Relaxed structures from a DFT study of an O vacancy in amorphous InGaZnO4 (cooled at 3 K/ps)

They can include metastable forms and reference structures, such as a clean host or a free molecule. Learned potentials proposed many of the starting structures, and made any amorphous part.

A periodic cell (Ga24In24O95Zn24), relaxed in HSE06:
167
Lattice="12.8569 0 0 0 12.8569 0 0 0 12.8569" pbc="T T T"
O 3.86 12.745 0.078
Ga 2.527 1.226 0.247
In 8.093 2.974 0.243
Ga 9.626 7.384 0.169
O 9.799 9.171 0.245
Zn 2.43 11.194 0.35
O 1.151 12.726 0.38
Zn 10.202 0.009 0.558
O 6.475 4.486 0.718
O 6.656 9.309 0.705
O 10.941 6.331 0.914
Zn 12.801 6.859 0.853
O 3.804 7.206 0.881
In 5.589 0.646 1.038
Ga 4.693 4.109 0.954
O 8.016 6.87 1.018
Zn 4.344 9.064 0.993
O 0.084 8.768 1.1
Zn 0.304 3.607 1.175
O 4.181 2.279 1.256
O 1.086 5.374 1.374
Zn 7.454 11.02 1.37
In 11.097 10.172 1.508
O 7.218 1.733 1.714
O 1.541 2.123 1.682
O 9.329 3.989 1.724
O 9.238 11.648 1.775
O 11.256 0.797 2.026
O 2.813 10.27 2.049
Ga 6.8 8.149 2.202
O 5.912 11.848 2.247
In 0.346 0.243 2.307
Zn 10.436 2.476 2.375
In 7.741 5.232 2.414
O 3.943 4.695 2.519
Ga 10.842 5.332 2.498
O 12.8 11.036 2.703
O 11.844 3.776 2.826
O 5.05 8.842 2.818
In 1.22 9.194 2.795
In 2.964 2.879 3.034
In 4.166 6.803 3.021
Ga 1.223 5.779 3.114
O 6.293 6.565 3.113
O 8.065 8.957 3.255
In 4.419 10.923 3.337
O 2.154 7.337 3.354
O 10.814 9.426 3.435
Zn 9.607 12.652 3.413
Ga 7.422 2.197 3.456
O 12.317 6.286 3.528
O 9.468 6.052 3.55
O 9.186 1.749 3.804
Zn 9.715 7.978 3.849
O 7.03 3.929 3.886
O 1.638 4.258 4.114
O 0.994 0.962 4.218
O 6.363 1.211 4.568
Ga 7.729 10.009 4.672
In 11.916 10.595 4.713
Zn 12.685 3.792 4.793
O 8.445 11.707 4.809
O 11.058 12.521 4.786
O 3.77 2.642 4.949
O 0.462 8.883 4.893
O 5.951 10.632 4.938
Zn 6.112 5.313 4.979
In 2.712 12.631 5.039
O 4.254 6.002 5.11
O 3.264 10.245 5.422
Ga 12.529 0.554 5.459
Zn 9.778 2.425 5.482
Zn 3.076 4.428 5.475
In 12.494 7.036 5.474
O 0.857 11.489 5.524
Zn 9.431 5.835 5.557
Ga 5.401 2.279 5.728
O 11.826 2.345 5.739
O 10.508 7.475 5.747
In 6.681 12.377 5.884
Ga 1.617 9.796 6.086
O 7.501 6.188 6.19
O 8.174 9.038 6.157
O 9.434 4.096 6.312
O 0.008 5.191 6.288
Ga 4.803 9.962 6.333
O 5.292 8.235 6.402
Zn 9.748 12.086 6.421
O 5.848 3.882 6.534
Ga 3.976 6.838 6.791
O 11.042 10.602 6.766
Ga 6.987 7.798 6.947
O 2.495 7.97 6.858
Zn 9.985 8.955 7.011
O 2.909 0.285 7.081
O 5.895 1.062 7.071
O 9.611 1.188 7.062
O 12.408 0.22 7.339
O 2.954 5.003 7.312
In 7.758 4.456 7.487
O 8.045 11.868 7.507
O 5.373 11.137 7.577
O 0.695 9.803 7.721
In 11.367 2.096 7.85
Zn 1.399 0.871 8.065
Zn 4.598 4.038 8.076
In 1.027 4.925 8.104
O 5.17 6.299 8.136
Ga 12.354 11.253 8.117
In 7.925 0.966 8.352
In 4.49 0.351 8.512
O 0.47 2.649 8.482
Ga 1.653 8.339 8.456
O 0.565 6.936 8.701
O 7.311 8.38 8.666
O 7.502 2.905 8.777
O 10.174 8.27 8.784
O 3.874 2.376 8.933
O 8.646 5.643 8.949
In 7.002 10.646 8.941
O 1.037 12.202 9.321
Ga 8.704 7.391 9.424
O 2.793 9.386 9.406
Zn 11.707 7.391 9.538
O 10.56 2.876 9.616
O 6.377 12.786 9.573
O 11.481 11.178 9.724
Ga 2.297 11.049 9.95
Ga 5.125 6.305 9.959
O 1.528 4.501 10.138
O 5.208 4.451 10.071
O 8.863 0.513 10.239
Zn 9.84 4.655 10.189
O 11.561 5.573 10.226
O 3.785 12.08 10.184
Zn 6.848 3.451 10.471
O 5.704 9.991 10.527
In 0.374 2.618 10.637
O 8.382 10.27 10.557
In 3.416 3.443 10.653
O 3.57 6.994 10.7
Zn 4.103 8.849 10.74
Ga 10.216 1.571 10.871
O 11.978 1.049 10.977
In 10.35 9.946 11.013
Ga 7.246 0.407 11.134
O 11.8 8.497 11.112
Ga 0.207 5.393 11.225
O 6.249 7.056 11.178
O 8.855 7.423 11.297
In 12.723 12.043 11.282
O 2.195 1.999 11.485
O 8.345 4.337 11.49
O 1.352 10.568 11.539
In 7.208 8.909 11.616
Ga 4.896 11.468 11.565
O 6.621 1.999 11.806
O 1.139 6.814 11.999
Zn 0.551 8.86 11.986
O 12.643 3.864 12.197
Zn 7.285 5.841 12.227
O 3.888 10.069 12.307
O 3.577 4.603 12.411
Ga 2.968 6.366 12.372
O 6.498 12.124 12.38
O 9.634 1.651 12.598
O 11.207 11.389 12.564
